Relaxed surfaces of Sc3Pd2Hg3 (P-62m)

Miller indices refer to the conventional cell with roughly a = 7.4 Å, c = 3.4 Å. A slab's termination, or an adsorbate's site, needn't be the most stable one. Unless it was free, the lattice is the bulk crystal's, which may come from another functional.

A (10-10) slab (12 Hg, 8 Pd and 12 Sc atoms), relaxed in r2SCAN:
32
Lattice="3.3558 0 0 0 14.7478 0 0 0 27.6719" pbc="T T F"
Hg 1.678 9.191 7.485
Sc 0 11.74 7.732
Hg 1.678 6.534 8.853
Hg 1.678 13.978 8.887
Pd 1.678 3.783 9.499
Pd 1.678 11.086 9.665
Sc 0 1.588 10.064
Sc 0 8.852 10.141
Sc 0 5.077 11.178
Sc 0 12.609 11.235
Pd 1.678 0.023 11.674
Pd 1.678 7.274 11.703
Hg 1.678 2.781 12.285
Hg 1.678 10.131 12.359
Sc 0 0.607 13.836
Hg 1.678 5.327 13.836
Sc 0 7.918 13.836
Hg 1.678 12.816 13.836
Hg 1.678 10.131 15.313
Hg 1.678 2.781 15.387
Pd 1.678 0.023 15.998
Pd 1.678 7.274 15.969
Sc 0 12.609 16.437
Sc 0 5.077 16.494
Sc 0 8.852 17.531
Sc 0 1.588 17.608
Pd 1.678 11.086 18.007
Pd 1.678 3.783 18.173
Hg 1.678 6.534 18.819
Hg 1.678 13.978 18.785
Sc 0 11.74 19.94
Hg 1.678 9.191 20.187

A (10-10) slab with O added as an adsorbate (24 Hg, 1 O, 16 Pd and 24 Sc atoms), relaxed in r2SCAN with the first 48 atoms held:
65
Lattice="6.7116 0 0 0 14.7478 0 0 0 27.6719" pbc="T T F"
Hg 1.678 9.191 6.235
Hg 5.034 9.191 6.235
Sc 0 11.74 6.482
Sc 3.356 11.74 6.482
Hg 1.678 6.534 7.603
Hg 5.034 6.534 7.603
Hg 1.678 13.978 7.637
Hg 5.034 13.978 7.637
Pd 1.678 3.783 8.249
Pd 5.034 3.783 8.249
Pd 1.678 11.086 8.415
Pd 5.034 11.086 8.415
Sc 0 1.588 8.814
Sc 3.356 1.588 8.814
Sc 0 8.852 8.891
Sc 3.356 8.852 8.891
Sc 0 5.077 9.928
Sc 3.356 5.077 9.928
Sc 0 12.609 9.985
Sc 3.356 12.609 9.985
Pd 1.678 0.023 10.424
Pd 5.034 0.023 10.424
Pd 1.678 7.274 10.453
Pd 5.034 7.274 10.453
Hg 1.678 2.781 11.035
Hg 5.034 2.781 11.035
Hg 1.678 10.131 11.109
Hg 5.034 10.131 11.109
Sc 0 0.607 12.586
Sc 3.356 0.607 12.586
Hg 1.678 5.327 12.586
Hg 5.034 5.327 12.586
Sc 0 7.918 12.586
Sc 3.356 7.918 12.586
Hg 1.678 12.816 12.586
Hg 5.034 12.816 12.586
Hg 1.678 2.781 14.137
Hg 5.034 2.781 14.137
Hg 1.678 10.131 14.063
Hg 5.034 10.131 14.063
Pd 1.678 0.023 14.748
Pd 5.034 0.023 14.748
Pd 1.678 7.274 14.719
Pd 5.034 7.274 14.719
Sc 0 5.077 15.244
Sc 3.356 5.077 15.244
Sc 0 12.609 15.187
Sc 3.356 12.609 15.187
Sc 3.369 1.573 16.34
Sc 6.697 1.573 16.34
Sc 3.366 8.896 16.256
Sc 6.702 8.895 16.257
Pd 1.678 11.08 16.773
Pd 5.034 11.115 16.8
Pd 1.678 3.693 16.917
Pd 5.034 3.775 16.916
Hg 1.677 14.006 17.439
Hg 1.68 6.373 17.527
Hg 5.033 6.533 17.532
Hg 5.034 13.937 17.537
Hg 1.678 8.967 18.745
Hg 5.034 9.217 18.863
Sc 0.15 11.812 18.92
Sc 3.206 11.812 18.919
O 1.678 11.879 20.02
